Relaxed structures from a DFT study of interstitial Cl in amorphous InGaZnO4 (cooled at 270 K/ps)

They can include metastable forms and reference structures, such as a clean host or a free molecule. Learned potentials proposed many of the starting structures, and made any amorphous part.

A periodic cell (ClGa24In24O96Zn24, charge -1), relaxed in r2SCAN:
169
Lattice="13.0612 0 0 0 13.0612 0 0 0 13.0612" pbc="T T T"
O 2.023 4.292 0.147
Ga 1.228 2.611 0.205
In 3.671 8.591 0.161
O 9.528 5.957 0.338
O 10.769 0.037 0.408
O 6.607 1.782 0.391
O 3.524 10.633 0.389
In 7.596 6.858 0.494
O 12.531 1.998 0.55
O 8.554 8.831 0.652
O 10.852 10.116 0.657
Ga 11.845 11.633 0.708
Ga 6.67 3.494 0.928
In 11.455 6.093 1.049
O 5.736 8.546 1.014
O 7.871 12.158 1.122
In 6.942 10.267 1.362
In 5.828 0.17 1.744
Ga 11.576 1.082 1.919
O 11.751 7.916 1.881
O 5.235 4.008 1.998
O 2.277 12.576 1.997
O 1.784 2.691 2.082
In 3.211 4.492 2.071
O 7.976 3.921 2.157
O 11.484 4.464 2.256
In 9.958 9.066 2.311
O 3.378 8.466 2.379
O 12.197 12.351 2.401
O 6.932 6.772 2.52
O 5.44 11.284 2.46
Zn 8.665 0.063 2.553
O 4.38 1.422 2.554
O 9.894 1.608 2.604
O 1.079 10.115 2.62
In 3.471 10.626 2.563
Ga 2.624 1.197 2.729
Zn 9.76 3.677 2.679
O 1.489 5.466 2.748
Ga 5.163 7.691 2.654
Ga 12.88 8.875 2.988
In 0.199 3.837 3.134
Zn 6.677 4.972 3.133
O 8.176 10.048 3.18
O 7.01 0.709 3.447
O 4.254 6.225 3.436
O 12.411 1.88 3.459
In 0.91 11.964 3.557
In 2.327 7.095 3.869
Zn 7.625 8.13 3.932
O 11.42 9.756 3.864
Zn 4.934 2.639 3.982
O 9.468 7.829 4.01
O 5.772 8.672 4.125
O 0.421 7.724 4.245
O 1.778 0.826 4.346
O 9.441 12.51 4.309
O 3.321 3.718 4.365
O 2.907 11.336 4.499
Zn 11.117 11.6 4.46
O 9.709 3.643 4.739
In 9.777 1.493 4.77
O 6.228 4.075 4.771
In 8.079 10.936 5.101
Ga 6.554 0.657 5.225
Ga 0.018 1.496 5.207
O 12.689 12.559 5.152
O 0.094 3.618 5.264
Ga 10.447 8.761 5.28
O 4.828 1.225 5.431
In 4.589 5.303 5.384
Zn 7.957 3.743 5.643
O 2.767 8.523 5.706
O 2.49 5.948 5.764
O 7.986 1.688 5.939
In 3.053 0.322 6.027
Zn 11.271 3.814 5.961
Zn 13.029 8.026 6.049
Ga 5.592 8.708 5.958
Ga 2.982 10.294 6.029
O 9.941 10.421 5.981
In 2.063 3.855 6.103
O 11.342 1.701 6.178
O 11.194 7.461 6.244
O 6.793 12.139 6.161
O 7.427 9.101 6.253
O 5.42 6.948 6.446
O 1.505 1.713 6.695
O 4.707 10.156 6.699
Zn 13.032 11.7 6.843
O 12.649 9.831 6.861
O 1.984 11.619 6.95
Ga 2.491 7.275 7.068
O 4.138 4.184 7.169
O 7.709 4.485 7.396
O 10.689 4.64 7.606
O 0.786 7.406 7.709
Zn 5.59 11.626 7.66
Zn 10.128 11.281 7.794
Zn 7.922 1.218 7.901
Zn 5.957 3.869 7.885
Zn 10.75 6.643 7.867
Ga 8.023 8.717 7.989
O 4.003 12.968 8.004
O 1.371 4.177 8.126
O 6.211 1.986 8.204
O 11.783 12.342 8.173
In 10.974 1.242 8.3
Zn 5.526 6.735 8.364
O 9.009 7.249 8.424
Ga 1.253 2.175 8.543
O 3.524 6.86 8.54
O 9.101 12.884 8.492
Ga 9.099 4.272 8.571
O 12.505 2.578 8.716
In 0.313 9.25 8.666
O 8.868 10.137 8.733
Zn 12.511 4.513 8.764
Ga 4.698 1.375 8.934
O 9.288 2.439 8.898
O 2.419 9.52 8.91
O 6.458 8.334 8.982
In 3.218 4.706 9.104
In 2.406 11.716 9.071
O 3.112 2.491 9.268
O 1.34 0.537 9.5
O 5.408 5.079 9.472
O 11.712 6.099 9.528
O 6.016 11.709 9.523
O 0.519 11.024 10.024
In 8.047 11.559 10.035
Zn 12.657 12.716 10.028
O 8.642 4.981 10.246
In 2.792 7.892 10.235
Zn 8.903 6.954 10.317
O 2.087 5.826 10.573
O 12.695 8.682 10.569
O 11.351 0.914 10.66
Zn 9.344 1.646 10.72
O 4.939 1.427 10.759
Ga 6.326 8.608 10.815
Zn 2.889 1.214 10.864
Zn 6.639 5.202 10.882
Ga 11.826 7.141 10.998
O 3.143 12.054 10.997
O 4.508 8.842 11.154
O 7.964 0.398 11.259
O 10.187 7.941 11.416
In 4.972 11.124 11.378
O 0.284 3.328 11.513
O 7.212 7.133 11.455
O 9.525 11.07 11.473
Ga 0.613 9.916 11.555
O 6.868 10.161 11.635
Ga 6.254 0.886 11.887
Ga 11.823 2.277 11.872
Ga 1.036 5.047 11.857
O 10.104 2.909 11.976
O 1.91 8.69 11.998
Zn 9.15 4.498 12.204
Ga 9.725 9.488 12.333
O 12.631 6.14 12.352
O 2.167 1.183 12.605
O 7.138 4.717 12.667
Zn 9.095 12.532 12.722
O 0.319 11.283 12.766
O 5.416 12.581 12.784
Cl 4.218 6.186 13.001
In 2.254 12.206 12.983

A periodic cell (ClGa24In24O96Zn24, charge -1), relaxed in HSE06:
169
Lattice="13.0612 0 0 0 13.0612 0 0 0 13.0612" pbc="T T T"
O 2.034 4.283 0.146
Ga 1.227 2.607 0.203
In 3.668 8.626 0.166
O 9.547 5.943 0.322
O 10.765 0.019 0.427
O 6.579 1.777 0.393
O 3.479 10.644 0.432
O 12.531 1.987 0.549
In 7.636 6.839 0.489
O 8.549 8.824 0.668
O 10.843 10.109 0.675
Ga 11.843 11.621 0.719
Ga 6.663 3.49 0.914
In 11.462 6.09 1.042
O 5.71 8.607 1.037
O 7.865 12.141 1.145
In 6.931 10.275 1.439
In 5.805 0.175 1.745
Ga 11.576 1.078 1.92
O 11.741 7.901 1.889
O 5.216 4.02 1.955
O 2.252 12.596 1.998
O 1.784 2.697 2.08
O 7.966 3.929 2.14
In 3.206 4.488 2.06
O 11.49 4.475 2.257
In 9.954 9.05 2.315
O 3.364 8.471 2.395
O 12.182 12.342 2.417
O 6.918 6.775 2.48
O 5.417 11.309 2.479
Zn 8.65 0.077 2.566
O 4.37 1.427 2.564
O 9.905 1.605 2.626
Ga 5.149 7.698 2.643
O 1.044 10.127 2.612
In 3.464 10.622 2.572
Ga 2.615 1.203 2.734
Zn 9.752 3.676 2.686
O 1.5 5.452 2.757
Ga 12.871 8.871 2.986
In 0.199 3.839 3.129
Zn 6.637 4.967 3.098
O 8.183 10.039 3.203
O 6.992 0.714 3.439
O 12.435 1.879 3.442
O 4.255 6.229 3.439
In 0.917 11.964 3.554
In 2.328 7.086 3.868
Zn 7.623 8.103 3.918
O 11.405 9.748 3.858
Zn 4.911 2.627 4.017
O 9.467 7.826 4.009
O 5.779 8.656 4.12
O 0.44 7.738 4.24
O 9.439 12.512 4.319
O 1.787 0.821 4.357
O 3.316 3.721 4.385
Zn 11.131 11.619 4.383
O 2.884 11.315 4.488
O 9.696 3.63 4.742
In 9.768 1.488 4.782
O 6.214 4.089 4.757
In 8.1 10.922 5.117
O 12.698 12.559 5.14
Ga 6.553 0.634 5.213
Ga 0.021 1.497 5.191
O 0.098 3.615 5.251
Ga 10.442 8.762 5.275
O 4.826 1.192 5.437
In 4.581 5.307 5.383
Zn 7.934 3.736 5.636
O 2.754 8.527 5.721
O 2.489 5.952 5.763
O 7.976 1.675 5.931
Zn 11.267 3.815 5.948
Ga 5.597 8.708 5.948
In 3.043 0.334 6.047
Zn 13.035 8.04 6.047
Ga 2.982 10.294 6.024
O 9.94 10.41 5.989
In 2.056 3.869 6.101
O 6.801 12.122 6.141
O 11.343 1.702 6.164
O 11.201 7.473 6.236
O 7.425 9.094 6.259
O 5.399 6.954 6.438
O 1.515 1.727 6.692
O 4.708 10.154 6.681
Zn 13.031 11.699 6.832
O 12.665 9.834 6.887
O 1.998 11.623 6.953
Ga 2.494 7.274 7.069
O 4.141 4.205 7.17
O 7.714 4.467 7.396
O 10.697 4.642 7.602
Zn 5.589 11.625 7.645
O 0.793 7.413 7.705
Zn 10.122 11.293 7.796
Zn 7.93 1.228 7.902
Zn 5.955 3.866 7.904
Zn 10.751 6.646 7.856
Ga 8.021 8.721 7.994
O 3.998 12.972 8.009
O 1.386 4.177 8.122
O 6.212 1.987 8.227
O 11.785 12.366 8.16
In 10.993 1.255 8.288
Zn 5.508 6.739 8.354
O 9.024 7.269 8.428
Ga 1.272 2.178 8.538
O 3.512 6.865 8.55
O 9.105 12.894 8.51
Ga 9.107 4.269 8.563
O 12.525 2.575 8.71
In 0.338 9.243 8.67
O 8.852 10.15 8.726
Zn 12.518 4.515 8.761
Ga 4.703 1.367 8.944
O 9.313 2.439 8.887
O 2.425 9.522 8.937
O 6.466 8.313 8.987
In 3.222 4.71 9.1
In 2.406 11.713 9.078
O 3.124 2.499 9.274
O 1.362 0.539 9.493
O 5.402 5.085 9.475
O 11.717 6.103 9.53
O 6.029 11.739 9.504
O 0.524 11.027 10.019
In 8.049 11.553 10.04
Zn 12.67 12.726 10.008
O 8.647 4.986 10.23
In 2.808 7.894 10.248
Zn 8.917 6.958 10.316
O 2.107 5.821 10.583
O 12.707 8.685 10.563
O 11.37 0.922 10.658
Zn 9.367 1.617 10.707
O 4.938 1.395 10.765
Ga 6.323 8.599 10.814
Zn 2.894 1.207 10.869
Zn 6.646 5.214 10.876
Ga 11.839 7.147 10.995
O 3.145 12.022 11.005
O 4.512 8.85 11.162
O 7.969 0.392 11.27
In 4.997 11.143 11.338
O 10.2 7.943 11.426
O 0.278 3.34 11.539
O 7.221 7.138 11.469
Ga 0.622 9.922 11.546
O 9.514 11.053 11.485
O 6.872 10.168 11.565
Ga 6.26 0.87 11.893
Ga 11.824 2.279 11.877
Ga 1.049 5.052 11.866
O 10.105 2.898 11.966
O 1.92 8.703 11.99
Zn 9.148 4.485 12.183
Ga 9.722 9.479 12.35
O 12.642 6.148 12.355
O 2.151 1.171 12.6
O 7.142 4.708 12.656
Zn 9.085 12.504 12.739
O 0.31 11.28 12.762
O 5.435 12.555 12.784
Cl 4.199 6.231 13.034
In 2.239 12.204 12.99
